Relaxed structures from a DFT study of interstitial H in amorphous In-Ga oxide (In:Ga = 3:1)

They can include metastable forms and reference structures, such as a clean host or a free molecule. Learned potentials proposed many of the starting structures, and made any amorphous part.

A periodic cell (Ga18HIn54O108, charge -1), relaxed in r2SCAN:
181
Lattice="13.2832 0 0 0 13.2832 0 0 0 13.2832" pbc="T T T"
O 13.17 0.41 0.038
In 10.947 2.057 0.146
In 0.766 2.574 0.129
O 7.132 4.786 0.056
O 4.265 4.689 0.177
O 5.129 2.246 0.269
O 5.719 7.534 0.342
O 12.894 11.098 0.31
O 10.281 11.469 0.252
O 12.949 5.264 0.407
H 2.262 5.994 0.813
In 12.159 7.281 0.801
O 5.174 12.655 0.969
Ga 9.338 12.782 1.212
In 9.371 5.425 1.261
Ga 11.359 10.181 1.307
In 3.715 1.116 1.437
O 2.144 12.952 1.413
O 2.986 8.783 1.484
Ga 8.324 8.866 1.466
O 12.332 2.845 1.613
In 6.546 3.427 1.615
O 10.54 0.771 1.721
O 7.466 1.546 1.661
O 6.774 9.805 1.683
O 1.938 2.994 1.947
In 2.874 10.983 1.856
O 8.465 7.143 2.028
In 0.12 12.563 2.029
In 3.169 4.804 2.069
In 5.089 8.477 2.085
O 12.209 8.727 2.338
O 11.141 6.032 2.433
O 9.718 9.634 2.404
In 6.362 11.655 2.48
In 12.883 4.741 2.551
O 8.096 4.488 2.693
O 4.862 3.669 2.803
O 11.718 11.463 2.76
O 3.991 6.633 2.917
O 4.557 10.536 2.923
O 1.181 10.956 2.908
O 8.535 12.335 2.864
In 2.071 7.639 3.042
O 1.377 5.655 3.064
In 11.608 1.843 3.395
O 3.351 1.117 3.454
O 13.279 0.629 3.689
In 7.92 1.019 3.683
In 10.675 7.873 3.651
In 7.526 6.208 3.75
O 6.187 7.909 3.861
O 6.104 13.144 3.9
In 1.622 2.328 4.019
In 13.109 10.026 4.048
In 10.019 11.235 3.977
O 9.744 2.068 4.179
O 12.869 3.419 4.272
O 0.647 8.148 4.391
Ga 4.444 0.203 4.57
O 3.507 8.615 4.606
Ga 4.592 7.027 4.675
O 8.808 7.748 4.772
Ga 4.425 10.238 4.821
O 7.069 2.551 4.864
In 5.11 3.491 4.879
O 5.704 5.556 4.918
O 11.252 9.596 4.878
O 6.298 10.423 4.899
O 2.996 3.645 5.184
Ga 7.364 8.881 5.197
O 3.719 11.946 5.247
O 11.414 6.737 5.292
In 8.97 3.463 5.461
O 8.749 10.384 5.494
O 8.275 5.36 5.552
O 0.418 11.232 5.718
O 10.967 12.334 5.688
O 8.233 0.219 5.887
O 4.645 1.529 5.868
In 13.085 13.26 5.856
O 1.467 1.414 5.953
In 0.013 7.13 6.062
O 11.788 1.674 6.275
O 3.594 6.667 6.338
In 7.286 11.694 6.272
In 12.43 3.677 6.445
O 0.624 5.19 6.448
In 9.738 6.638 6.545
O 6.536 7.96 6.634
O 4.326 9.818 6.742
In 10.517 10.268 6.716
Ga 3.05 1.784 6.835
O 10.484 4.478 6.85
In 2.615 4.892 6.848
In 10.07 0.622 6.91
In 6.699 1.583 6.866
In 6.537 5.806 6.885
O 5.955 3.727 6.991
Ga 3.142 8.373 6.969
O 1.325 8.617 7.042
Ga 0.697 10.362 7.289
In 3.926 11.862 7.35
O 5.878 12.81 7.291
O 8.772 2.384 7.367
O 10.195 8.398 7.67
O 3.172 3.214 8.012
O 7.446 10.487 8.028
O 13.125 12.861 8.008
O 3.229 0.422 8.083
O 12.608 6.912 8.135
O 12.314 10.076 8.144
O 8.326 6.007 8.154
O 2.069 11.117 8.241
O 9.916 11.711 8.171
In 5.833 9.188 8.306
O 12.924 3.817 8.601
In 9.192 4.089 8.588
O 5.426 5.772 8.727
O 3.775 8.371 8.808
Ga 11.683 8.363 8.756
O 6.234 1.67 8.912
In 5.478 3.575 9.075
O 2.076 5.436 9.057
Ga 0.158 5.575 9.07
In 1.535 13.188 9.135
O 10.767 0.878 9.187
O 4.809 11.128 9.212
In 11.672 12.051 9.207
Ga 8.544 11.078 9.335
In 5.853 13.02 9.522
Ga 7.222 6.316 9.837
O 6.904 8.208 9.805
In 12.14 2.372 9.93
In 2.126 3.375 9.906
O 7.39 4.257 9.865
In 3.89 6.58 9.928
O 7.929 12.732 9.897
O 0.879 1.696 10.021
In 3.011 10.242 9.972
O 10.278 3.624 10.334
O 11.537 8.388 10.532
In 9.163 0.924 10.607
O 4.122 3.451 10.656
O 2.398 12.28 10.746
O 9.37 10.402 10.806
O 13.078 5.648 10.869
O 1.423 9.409 10.941
O 12.386 11.593 11.034
O 8.656 6.307 11.068
O 5.727 6.385 11.213
O 5.327 13.277 11.505
O 4.308 9.433 11.566
In 8.337 4.102 11.717
O 2.941 6.888 11.682
In 9.817 8.011 11.668
In 6.26 8.558 11.794
In 12.853 9.551 11.815
O 6.669 10.625 11.786
O 7.962 1.998 11.855
O 12.37 2.865 12.018
In 11.521 4.836 11.998
O 10.628 0.492 12.053
O 1.9 3.858 12.051
Ga 8.431 10.879 12.344
Ga 3.777 3.153 12.45
In 1.308 5.888 12.444
In 4.86 11.457 12.366
In 2.569 8.749 12.645
Ga 11.794 12.382 12.614
In 1.771 12.825 12.587
O 2.653 1.558 12.863
Ga 5.596 5.82 12.947
O 8.385 8.99 12.893
In 6.597 0.79 13.024
O 10.522 6.429 12.959
O 0.584 7.937 13.032
O 11.232 8.987 13.098
O 2.902 10.996 13.068
O 9.889 3.849 13.201
O 7.987 12.48 13.278

A periodic cell (Ga18HIn54O108, charge -1), relaxed in HSE06:
181
Lattice="13.2832 0 0 0 13.2832 0 0 0 13.2832" pbc="T T T"
O 7.086 4.745 0.026
O 13.187 0.399 0.055
In 10.919 2.064 0.139
In 0.75 2.57 0.14
O 4.25 4.665 0.175
O 5.136 2.212 0.27
O 5.696 7.519 0.329
O 12.912 11.098 0.312
O 10.308 11.463 0.279
O 12.964 5.264 0.402
H 2.277 6.016 0.797
In 12.184 7.277 0.805
O 5.212 12.621 0.965
Ga 9.354 12.761 1.22
In 9.427 5.423 1.296
Ga 11.377 10.172 1.318
In 3.795 0.99 1.403
O 2.16 12.908 1.427
O 2.984 8.766 1.473
Ga 8.346 8.854 1.484
O 12.286 2.852 1.596
In 6.532 3.434 1.615
O 10.498 0.799 1.72
O 7.449 1.563 1.668
O 6.79 9.777 1.723
In 2.86 10.932 1.85
O 1.785 3.12 1.997
O 8.479 7.127 2.028
In 0.13 12.548 2.043
In 3.157 4.826 2.064
In 5.099 8.456 2.08
O 12.217 8.716 2.344
O 11.184 6.026 2.44
O 9.735 9.623 2.421
In 12.946 4.713 2.53
In 6.366 11.621 2.501
O 8.091 4.505 2.67
O 4.866 3.732 2.808
O 11.725 11.458 2.768
O 3.987 6.658 2.931
O 4.549 10.51 2.916
O 1.18 10.938 2.912
O 8.543 12.332 2.872
O 1.385 5.704 3.06
In 2.079 7.662 3.061
O 3.377 1.155 3.396
In 11.589 1.857 3.368
O 13.248 0.635 3.67
In 7.915 1.019 3.673
In 7.533 6.21 3.748
In 10.703 7.875 3.664
O 6.192 7.897 3.863
O 6.093 13.15 3.856
In 1.613 2.318 3.996
In 10.026 11.23 3.983
In 13.112 10.036 4.067
O 9.744 2.054 4.214
O 12.84 3.418 4.265
O 0.659 8.171 4.407
Ga 4.439 0.22 4.54
Ga 4.598 7.027 4.685
O 3.521 8.622 4.654
O 8.816 7.748 4.767
Ga 4.442 10.25 4.824
O 7.064 2.546 4.856
In 5.112 3.501 4.877
O 5.705 5.558 4.936
O 11.256 9.612 4.885
O 6.315 10.427 4.894
O 2.998 3.606 5.218
Ga 7.369 8.875 5.197
O 3.743 11.96 5.236
O 11.421 6.77 5.316
In 8.944 3.463 5.464
O 8.272 5.363 5.544
O 8.755 10.387 5.506
O 0.405 11.254 5.723
O 10.954 12.348 5.693
O 4.651 1.53 5.843
O 8.215 0.218 5.899
O 1.478 1.39 5.897
In 13.08 13.275 5.859
In 0.024 7.143 6.071
O 11.803 1.681 6.316
O 3.575 6.662 6.335
In 7.292 11.687 6.287
In 12.403 3.701 6.426
O 0.618 5.196 6.423
In 9.733 6.639 6.538
O 6.534 7.959 6.632
O 4.342 9.848 6.749
In 10.518 10.265 6.723
Ga 3.044 1.817 6.79
O 10.462 4.485 6.833
In 2.598 4.895 6.846
In 10.064 0.648 6.867
In 6.687 1.581 6.861
In 6.537 5.802 6.892
Ga 3.149 8.394 6.931
O 5.966 3.722 6.995
O 1.336 8.645 7.025
Ga 0.701 10.384 7.292
In 3.929 11.885 7.345
O 5.884 12.806 7.291
O 8.772 2.392 7.362
O 10.21 8.389 7.66
O 3.201 0.438 8.031
O 3.156 3.223 7.998
O 7.435 10.493 8.042
O 13.145 12.853 8.012
O 12.649 6.937 8.149
O 12.318 10.077 8.137
O 8.32 5.998 8.151
O 2.079 11.13 8.24
O 9.935 11.69 8.188
In 5.827 9.192 8.296
O 12.864 3.848 8.573
In 9.193 4.091 8.587
O 5.412 5.752 8.726
O 3.777 8.382 8.783
Ga 11.689 8.368 8.757
O 6.209 1.666 8.893
In 5.489 3.573 9.083
O 2.065 5.419 9.059
Ga 0.149 5.57 9.077
In 1.547 13.224 9.128
O 10.779 0.886 9.213
O 4.792 11.163 9.222
In 11.688 12.068 9.199
Ga 8.554 11.079 9.335
In 5.869 13.024 9.523
Ga 7.22 6.315 9.843
O 6.857 8.196 9.8
In 12.136 2.405 9.916
In 2.155 3.379 9.907
O 7.395 4.261 9.871
In 3.885 6.605 9.899
O 7.937 12.732 9.895
O 0.875 1.742 9.969
In 3 10.266 9.968
O 10.283 3.661 10.325
O 11.517 8.398 10.531
In 9.189 0.886 10.627
O 4.129 3.384 10.663
O 9.326 10.387 10.817
O 2.355 12.311 10.755
O 13.08 5.627 10.875
O 1.422 9.449 10.958
O 12.338 11.575 11.035
O 8.641 6.324 11.083
O 5.704 6.379 11.205
O 4.284 9.43 11.545
O 5.37 13.255 11.513
O 2.917 6.886 11.64
In 8.337 4.106 11.721
In 9.824 8 11.694
O 7.997 1.992 11.845
In 6.218 8.535 11.783
In 12.845 9.544 11.808
O 6.644 10.576 11.852
O 12.356 2.855 12.017
In 11.532 4.832 12.009
O 10.63 0.481 12.084
O 1.899 3.832 12.053
In 1.319 5.868 12.436
Ga 8.409 10.852 12.356
In 4.862 11.452 12.362
Ga 3.772 3.123 12.465
In 2.561 8.734 12.626
Ga 11.799 12.37 12.626
In 1.761 12.806 12.611
O 2.645 1.554 12.937
Ga 5.576 5.799 12.932
O 8.412 8.986 12.92
In 6.637 0.794 13.018
O 10.544 6.422 12.968
O 0.587 7.925 13.01
O 11.255 8.977 13.108
O 2.926 10.999 13.069
O 9.881 3.864 13.2
O 8.012 12.473 13.27

A periodic cell (Ga18HIn54O108, charge -1), relaxed in r2SCAN:
181
Lattice="13.2832 0 0 0 13.2832 0 0 0 13.2832" pbc="T T T"
In 0.817 2.741 0.06
O 6.8 4.684 0.08
O 2.958 10.796 0.055
O 7.886 12.291 0.149
O 0.071 10.486 0.24
O 5.135 2.2 0.33
O 3.91 4.743 0.283
O 13.091 4.875 0.313
O 5.572 7.513 0.333
O 10.431 11.421 0.31
In 10.96 2.124 0.424
H 0.458 9.783 0.783
In 12.306 7.181 0.872
O 5.158 12.624 0.873
Ga 9.376 12.829 1.114
In 3.645 0.819 1.319
Ga 11.406 10.091 1.274
O 1.855 12.78 1.417
O 12.844 1.893 1.46
In 9.73 5.172 1.516
O 2.948 8.636 1.51
Ga 8.413 8.75 1.455
O 7.629 1.473 1.617
In 6.612 3.314 1.661
O 6.861 9.693 1.719
O 10.601 0.658 1.939
O 8.53 6.974 1.861
In 13.07 13.117 1.9
In 5.073 8.502 2.08
O 1.681 3.256 2.182
O 11.067 3.603 2.166
In 2.494 10.806 2.193
O 12.454 8.807 2.259
In 6.398 11.606 2.338
In 3.205 4.695 2.361
O 9.849 9.542 2.364
In 12.992 4.61 2.529
O 1.342 5.898 2.465
O 11.395 6.225 2.511
O 11.988 11.444 2.625
O 4.967 3.63 2.844
O 8.163 4.389 2.769
O 8.596 12.263 2.82
O 4.512 10.527 2.853
O 3.972 6.578 2.99
In 2.094 7.666 3.149
O 3.28 1.04 3.341
In 11.576 2 3.459
In 7.588 6.214 3.65
In 7.941 0.898 3.662
In 10.92 7.956 3.709
O 6.051 13.137 3.709
O 6.222 7.885 3.823
O 13.226 0.684 3.885
In 0.14 10.186 3.872
In 10.168 11.262 3.856
In 1.621 2.266 4.073
O 12.942 3.445 4.38
O 0.632 8.176 4.446
Ga 4.431 0.189 4.472
O 9.808 1.855 4.525
O 8.903 7.747 4.64
O 3.569 8.61 4.649
Ga 4.66 7.007 4.679
O 7.071 2.476 4.803
O 11.476 9.728 4.779
Ga 4.511 10.24 4.774
O 6.372 10.398 4.831
In 5.155 3.502 4.905
O 3.012 3.867 4.924
O 5.78 5.555 4.905
Ga 7.465 8.863 5.114
O 3.765 11.927 5.226
In 8.876 3.489 5.383
O 11.477 6.786 5.374
O 8.843 10.367 5.404
O 8.3 5.406 5.514
O 11.044 12.361 5.548
O 0.566 11.275 5.676
O 8.147 0.128 5.779
O 4.616 1.515 5.799
In 13.157 13.278 5.945
O 1.582 1.417 6.027
In 0.058 7.2 6.152
O 3.662 6.645 6.339
In 7.34 11.592 6.275
In 10.039 0.692 6.498
In 12.425 3.682 6.491
O 0.642 5.228 6.549
In 9.748 6.62 6.513
O 11.904 1.627 6.629
O 6.678 7.984 6.62
In 10.589 10.28 6.615
O 4.451 9.788 6.729
In 6.701 1.521 6.824
O 10.468 4.448 6.822
In 2.647 4.865 6.759
O 6.03 3.734 6.948
In 6.581 5.83 6.871
Ga 3.226 8.37 6.934
Ga 3.144 1.648 6.952
O 1.415 8.649 7.069
O 5.91 12.748 7.241
O 8.75 2.322 7.301
Ga 0.742 10.401 7.275
In 3.995 11.792 7.338
O 10.173 8.418 7.565
O 3.262 3.217 7.937
O 10.008 11.768 8.041
O 0.025 12.654 8.043
O 12.34 10.009 8.093
O 7.553 10.52 8.093
O 3.332 0.328 8.2
O 8.368 5.965 8.167
O 12.633 6.935 8.177
In 5.953 9.187 8.324
O 2.161 11.051 8.261
O 12.963 3.762 8.602
In 9.183 4.006 8.555
O 5.472 5.763 8.721
Ga 11.593 8.333 8.708
O 6.018 1.656 8.779
O 3.841 8.306 8.789
Ga 0.178 5.52 9.003
In 5.502 3.587 9.058
O 2.104 5.405 9.073
O 4.87 11.064 9.213
In 11.734 11.962 9.166
Ga 8.636 11.371 9.284
In 1.659 13.053 9.283
In 5.863 13.021 9.489
O 7.982 13.049 9.665
O 11.053 0.595 9.772
In 2.241 3.32 9.845
Ga 7.235 6.252 9.838
O 6.93 8.132 9.84
O 1.021 1.639 9.935
In 12.273 2.257 9.912
O 7.401 4.22 9.855
In 3.902 6.528 9.935
In 3.055 10.072 9.914
O 10.243 3.294 10.213
O 11.317 8.343 10.475
In 9.219 1.14 10.667
O 4.192 3.45 10.716
O 12.91 5.613 10.773
O 9.404 10.906 10.866
O 2.487 12.085 10.909
O 1.434 9.351 10.985
O 12.298 11.356 11.044
O 8.63 6.175 11.147
O 5.675 6.315 11.249
O 4.256 9.352 11.534
O 5.343 13.209 11.466
O 2.948 6.779 11.737
In 12.784 9.302 11.664
O 7.732 2.009 11.783
In 8.091 4.096 11.834
In 9.832 7.749 11.847
In 6.21 8.477 11.804
O 6.552 10.545 11.8
O 1.866 3.861 11.863
In 11.447 4.633 11.928
O 12.305 2.689 12.025
In 1.2 5.8 12.206
Ga 8.287 10.831 12.312
In 4.705 11.431 12.303
Ga 11.401 12.386 12.299
O 10.159 0.501 12.497
Ga 3.802 3.13 12.532
In 2.604 8.656 12.688
In 1.407 12.084 12.655
O 8.411 8.957 12.845
In 6.578 0.729 13.007
O 2.624 1.701 13.02
Ga 5.335 5.783 12.996
O 10.711 6.244 13.045
O 0.61 7.705 12.952
O 12.931 13.124 13.018
O 9.762 3.779 13.082
O 11.267 8.841 13.106

A periodic cell (Ga18HIn54O108, charge -1), relaxed in HSE06:
181
Lattice="13.2832 0 0 0 13.2832 0 0 0 13.2832" pbc="T T T"
In 0.823 2.765 0.072
O 6.817 4.659 0.064
O 2.97 10.798 0.054
O 0.079 10.481 0.245
O 7.897 12.296 0.158
O 5.134 2.19 0.327
O 3.931 4.747 0.278
O 13.123 4.876 0.317
O 5.588 7.505 0.341
O 10.449 11.435 0.322
In 10.965 2.119 0.391
H 0.456 9.782 0.793
In 12.306 7.221 0.883
O 5.16 12.628 0.869
Ga 9.388 12.814 1.128
In 3.65 0.811 1.313
Ga 11.408 10.107 1.289
O 12.841 1.875 1.424
O 1.868 12.769 1.412
In 9.744 5.182 1.53
O 2.971 8.626 1.498
Ga 8.425 8.749 1.476
O 7.584 1.486 1.635
In 6.602 3.325 1.663
O 6.876 9.691 1.761
O 10.565 0.705 1.915
O 8.553 6.978 1.893
In 13.096 13.115 1.894
O 11.101 3.627 2.136
In 5.087 8.496 2.087
O 1.671 3.278 2.2
In 2.503 10.793 2.191
In 3.207 4.707 2.343
O 12.448 8.824 2.273
In 6.39 11.605 2.322
O 9.859 9.549 2.382
In 13.003 4.642 2.543
O 1.357 5.907 2.477
O 11.414 6.247 2.513
O 11.992 11.465 2.633
O 4.968 3.664 2.846
O 8.161 4.41 2.761
O 8.614 12.27 2.832
O 4.519 10.519 2.856
O 3.968 6.575 3.001
In 2.109 7.677 3.146
O 3.288 1.042 3.328
In 11.574 2.021 3.42
In 7.919 0.893 3.653
In 7.594 6.222 3.661
In 10.922 7.969 3.723
O 6.048 13.115 3.7
O 6.225 7.869 3.828
O 13.209 0.704 3.864
In 0.148 10.182 3.873
In 10.176 11.266 3.878
In 1.62 2.27 4.065
O 12.927 3.456 4.367
O 0.648 8.174 4.441
Ga 4.43 0.185 4.465
O 9.798 1.889 4.487
O 3.589 8.61 4.645
Ga 4.657 7.002 4.687
O 8.905 7.749 4.66
O 7.054 2.471 4.79
O 11.476 9.74 4.787
Ga 4.52 10.237 4.782
In 5.148 3.508 4.906
O 5.771 5.554 4.931
O 6.376 10.383 4.873
O 3.015 3.84 4.952
Ga 7.461 8.853 5.137
O 3.785 11.924 5.234
In 8.84 3.495 5.36
O 11.482 6.811 5.385
O 8.848 10.368 5.421
O 8.292 5.41 5.513
O 11.029 12.378 5.555
O 0.554 11.287 5.665
O 8.14 0.132 5.768
O 4.616 1.511 5.788
In 13.148 0.001 5.925
O 1.582 1.402 5.991
In 0.069 7.2 6.148
O 3.628 6.645 6.337
In 7.352 11.595 6.285
In 10.036 0.742 6.413
In 12.4 3.696 6.475
O 0.634 5.223 6.531
In 9.753 6.606 6.511
O 11.902 1.639 6.591
O 6.665 7.969 6.632
In 10.583 10.245 6.627
O 4.439 9.785 6.743
In 6.689 1.521 6.815
O 10.447 4.451 6.803
In 2.631 4.86 6.757
Ga 3.133 1.656 6.927
In 6.575 5.82 6.885
Ga 3.216 8.371 6.943
O 6.03 3.725 6.952
O 1.412 8.664 7.044
O 5.92 12.749 7.245
O 8.736 2.332 7.254
Ga 0.744 10.417 7.265
In 4.004 11.795 7.344
O 10.191 8.384 7.574
O 3.238 3.213 7.925
O 0.038 12.645 8.027
O 12.351 9.998 8.082
O 7.527 10.524 8.099
O 10.023 11.68 8.075
O 3.31 0.327 8.164
O 8.357 5.944 8.166
O 12.67 6.945 8.184
In 5.94 9.187 8.316
O 2.166 11.05 8.258
In 9.162 3.987 8.532
O 12.875 3.784 8.589
O 5.45 5.739 8.726
Ga 11.613 8.327 8.715
O 6.031 1.65 8.775
O 3.824 8.307 8.796
Ga 0.163 5.507 9.008
In 5.512 3.575 9.065
O 2.084 5.379 9.084
In 11.749 11.967 9.146
O 4.865 11.076 9.218
Ga 8.64 11.337 9.295
In 1.656 13.077 9.266
In 5.896 13.016 9.485
O 8.007 13.029 9.667
O 11.084 0.581 9.766
Ga 7.239 6.247 9.849
O 6.884 8.12 9.837
O 1.009 1.67 9.884
In 12.251 2.271 9.906
In 2.258 3.316 9.853
O 7.393 4.227 9.868
In 3.898 6.532 9.924
In 3.042 10.089 9.915
O 10.17 3.202 10.165
O 11.331 8.329 10.483
In 9.236 1.135 10.648
O 4.195 3.409 10.713
O 12.911 5.606 10.783
O 9.343 10.835 10.882
O 2.448 12.108 10.899
O 1.427 9.391 11.015
O 12.253 11.34 11.03
O 8.631 6.189 11.154
O 5.66 6.314 11.252
O 4.233 9.361 11.524
O 5.384 13.176 11.463
O 2.928 6.8 11.705
In 12.775 9.315 11.667
O 7.763 1.996 11.798
In 8.123 4.078 11.824
In 6.164 8.46 11.794
O 1.874 3.869 11.866
In 9.837 7.758 11.855
O 6.524 10.498 11.901
O 12.308 2.711 12.009
In 11.511 4.664 12.011
In 1.21 5.808 12.191
Ga 8.267 10.808 12.343
In 4.708 11.431 12.314
Ga 11.411 12.386 12.298
O 10.184 0.502 12.467
Ga 3.81 3.129 12.537
In 2.595 8.661 12.685
In 1.413 12.061 12.658
O 8.439 8.95 12.88
In 6.587 0.737 13.006
Ga 5.368 5.775 13.001
O 0.611 7.695 12.958
O 12.947 13.094 13.019
O 2.622 1.73 13.053
O 9.796 3.801 13.07
O 10.721 6.269 13.07
O 11.28 8.857 13.113

A periodic cell (Ga18In54O108), relaxed in r2SCAN:
180
Lattice="13.2832 0 0 0 13.2832 0 0 0 13.2832" pbc="T T T"
O 6.782 4.779 0.168
O 7.983 12.282 0.154
O 3.837 4.758 0.257
O 13.006 4.93 0.305
O 10.803 11.597 0.342
O 5.147 2.258 0.387
O 5.375 7.59 0.397
In 10.987 2.235 0.483
O 0.379 10.67 0.698
O 5.213 12.688 0.83
In 12.485 7.175 1.077
Ga 9.541 12.838 1.068
O 13.006 1.961 1.287
Ga 11.811 10.229 1.277
In 3.658 0.801 1.37
In 9.746 5.266 1.54
O 2.818 8.778 1.545
Ga 8.435 8.853 1.518
O 7.68 1.522 1.631
In 6.674 3.343 1.697
O 6.835 9.74 1.768
In 2.468 10.866 1.815
O 1.921 12.819 1.83
In 13.114 13.156 1.849
O 8.493 7.057 1.891
O 10.793 0.652 1.981
O 11.08 3.589 2.178
O 0.912 6.215 2.226
In 4.995 8.643 2.17
In 3.303 4.613 2.331
In 6.413 11.673 2.295
O 1.667 3.442 2.438
In 13.056 4.461 2.421
O 9.882 9.628 2.393
O 12.503 8.849 2.476
O 11.292 6.263 2.581
O 8.23 4.428 2.835
O 4.407 10.716 2.767
O 12.11 11.498 2.812
O 8.653 12.339 2.774
O 5.091 3.774 2.897
O 3.75 6.485 3.031
In 1.983 7.659 3.135
O 3.413 1.288 3.371
In 11.582 1.99 3.5
In 7.948 0.91 3.664
In 7.546 6.249 3.658
In 10.753 7.982 3.689
O 6.063 13.149 3.714
O 6.17 7.867 3.803
O 13.249 0.735 3.914
In 10.129 11.29 3.862
In 13.14 10.137 4.119
In 1.618 2.291 4.18
O 3.663 8.682 4.265
O 12.883 3.439 4.447
Ga 4.444 0.258 4.464
O 9.812 1.878 4.545
Ga 4.56 7.033 4.653
O 8.814 7.784 4.685
O 0.843 8.381 4.651
Ga 4.406 10.328 4.707
O 7.047 2.505 4.76
O 6.27 10.418 4.809
O 11.282 9.712 4.913
In 5.147 3.544 4.958
O 5.696 5.62 4.975
O 3.031 3.826 5.106
Ga 7.362 8.89 5.112
O 3.717 12.017 5.206
In 8.843 3.552 5.268
O 11.451 6.91 5.396
O 8.744 10.416 5.394
O 8.251 5.449 5.538
O 11.03 12.42 5.547
O 0.573 11.284 5.706
O 8.121 0.14 5.764
O 4.64 1.539 5.835
In 13.102 0.018 5.979
O 1.555 1.403 6.108
In 0.021 7.238 6.196
In 7.253 11.629 6.235
O 3.493 6.783 6.269
In 10.006 0.735 6.486
In 12.396 3.712 6.529
O 0.613 5.271 6.545
In 9.737 6.627 6.535
O 4.277 9.79 6.636
O 6.612 8.048 6.653
In 10.394 10.279 6.708
In 6.696 1.566 6.803
O 10.444 4.487 6.823
In 2.623 4.936 6.833
O 11.878 1.625 6.908
In 6.551 5.885 6.9
Ga 3.156 1.701 6.957
O 6.047 3.776 6.977
Ga 3.123 8.405 7.09
O 8.702 2.36 7.181
O 5.873 12.779 7.242
O 1.312 8.648 7.261
Ga 0.686 10.434 7.347
In 3.959 11.81 7.31
O 10.064 8.417 7.652
O 3.25 3.239 7.989
O 12.276 9.974 8.14
O 7.581 10.572 8.075
O 10.05 11.838 8.099
O 13.278 12.583 8.079
O 3.34 0.359 8.195
O 8.339 5.982 8.188
O 12.523 6.892 8.204
In 5.968 9.233 8.346
O 2.158 11.055 8.267
In 9.069 3.968 8.485
O 13.037 3.752 8.634
O 5.426 5.786 8.739
O 6.057 1.705 8.774
O 3.838 8.335 8.842
Ga 11.511 8.299 8.752
Ga 0.163 5.543 9.042
In 5.484 3.615 9.085
O 2.097 5.457 9.053
O 4.905 11.062 9.164
In 1.655 13.106 9.245
Ga 8.64 11.427 9.292
In 11.768 11.798 9.275
In 5.878 13.069 9.446
O 8.008 13.105 9.677
In 12.17 2.172 9.767
In 2.19 3.35 9.831
O 10.141 2.894 9.901
O 7.388 4.273 9.9
Ga 7.278 6.295 9.867
O 6.91 8.155 9.869
In 3.09 10.124 9.925
In 3.916 6.537 9.983
O 0.958 1.615 10.101
O 11.24 0.28 10.326
O 11.27 8.329 10.53
O 4.159 3.501 10.732
In 9.21 1.142 10.764
O 12.964 5.658 10.815
O 2.58 12.142 10.806
O 9.417 10.924 10.863
O 8.643 6.219 11.201
O 1.424 9.613 11.151
O 12.453 11.246 11.179
O 5.684 6.351 11.318
O 5.44 0.006 11.431
O 4.232 9.305 11.508
O 2.906 6.749 11.742
In 12.786 9.111 11.726
O 7.729 2.088 11.848
In 6.169 8.488 11.845
O 6.525 10.555 11.782
O 12.142 2.721 11.87
O 1.802 3.727 11.863
In 8.046 4.176 11.897
In 9.837 7.792 11.977
In 11.54 4.755 12.054
In 4.728 11.546 12.219
Ga 11.509 12.631 12.161
In 1.244 5.68 12.332
Ga 8.257 10.854 12.277
In 1.186 11.652 12.267
Ga 3.793 3.1 12.539
O 10.123 0.607 12.674
In 0.72 2.071 12.71
In 2.611 8.621 12.702
O 13.187 13.28 12.8
O 0.642 7.674 12.907
O 8.421 9.028 12.897
In 6.617 0.784 13.05
O 2.72 1.603 13.002
O 9.784 3.884 13.062
Ga 5.288 5.832 13.06
O 10.753 6.357 13.144
O 3.012 10.919 13.14
O 11.408 8.896 13.255
